Relaxed structures: V5Al2C3

In V5Al2C3, every V atom was replaced by Mn, Mo or W. Each began in the structure of V5Al2C3, and the atoms and the lattice relaxed within its symmetry.

V5Al2C3 (R-3m), relaxed in HSE12s (our DFT code):
{"group": "R-3m", "cell": {"a": 2.869, "c": 45.888}, "sites": [["Al", "6c", 0, 0, 0.0961], ["C", "3b", 0, 0, 0.5], ["C", "6c", 0, 0, 0.36], ["V", "3a", 0, 0, 0], ["V", "6c", 0, 0, 0.1908], ["V", "6c", 0, 0, 0.2837]]}

Mn5Al2C3 (R-3m), spin-polarized, relaxed in PBEsol (VASP):
{"group": "R-3m", "cell": {"a": 2.828, "c": 43.953}, "sites": [["Al", "6c", 0, 0, 0.097], ["C", "3b", 0, 0, 0.5], ["C", "6c", 0, 0, 0.361], ["Mn", "3a", 0, 0, 0], ["Mn", "6c", 0, 0, 0.1903], ["Mn", "6c", 0, 0, 0.2832]]}

W5Al2C3 (R-3m), relaxed in r2SCAN (our DFT code):
{"group": "R-3m", "cell": {"a": 3.022, "c": 48.344}, "sites": [["Al", "6c", 0, 0, 0.097], ["C", "3b", 0, 0, 0.5], ["C", "6c", 0, 0, 0.3603], ["W", "3a", 0, 0, 0], ["W", "6c", 0, 0, 0.1918], ["W", "6c", 0, 0, 0.2822]]}

W5Al2C3 (R-3m), relaxed in PBEsol (VASP):
{"group": "R-3m", "cell": {"a": 3.022, "c": 48.032}, "sites": [["Al", "6c", 0, 0, 0.097], ["C", "3b", 0, 0, 0.5], ["C", "6c", 0, 0, 0.3603], ["W", "3a", 0, 0, 0], ["W", "6c", 0, 0, 0.1917], ["W", "6c", 0, 0, 0.2823]]}

W5Al2C3 (R-3m), relaxed in HSE06 (our DFT code):
{"group": "R-3m", "cell": {"a": 3.013, "c": 48.228}, "sites": [["Al", "6c", 0, 0, 0.0971], ["C", "3b", 0, 0, 0.5], ["C", "6c", 0, 0, 0.3601], ["W", "3a", 0, 0, 0], ["W", "6c", 0, 0, 0.1915], ["W", "6c", 0, 0, 0.2824]]}

W5Al2C3 (R-3m), relaxed in HSE12s (our DFT code):
{"group": "R-3m", "cell": {"a": 3.007, "c": 48.189}, "sites": [["Al", "6c", 0, 0, 0.097], ["C", "3b", 0, 0, 0.5], ["C", "6c", 0, 0, 0.3601], ["W", "3a", 0, 0, 0], ["W", "6c", 0, 0, 0.1915], ["W", "6c", 0, 0, 0.2826]]}

Mo5Al2C3 (R-3m), held on the lattice of V5Al2C3, relaxed in r2SCAN (our DFT code):
{"group": "R-3m", "cell": {"a": 2.898, "c": 46.442}, "sites": [["Al", "6c", 0, 0, 0.0973], ["C", "3b", 0, 0, 0.5], ["C", "6c", 0, 0, 0.3613], ["Mo", "3a", 0, 0, 0], ["Mo", "6c", 0, 0, 0.1926], ["Mo", "6c", 0, 0, 0.2802]]}

Mo5Al2C3 (R-3m), held on the lattice of V5Al2C3, relaxed in PBEsol (VASP):
{"group": "R-3m", "cell": {"a": 2.888, "c": 46.18}, "sites": [["Al", "6c", 0, 0, 0.0972], ["C", "3b", 0, 0, 0.5], ["C", "6c", 0, 0, 0.3612], ["Mo", "3a", 0, 0, 0], ["Mo", "6c", 0, 0, 0.1926], ["Mo", "6c", 0, 0, 0.2804]]}
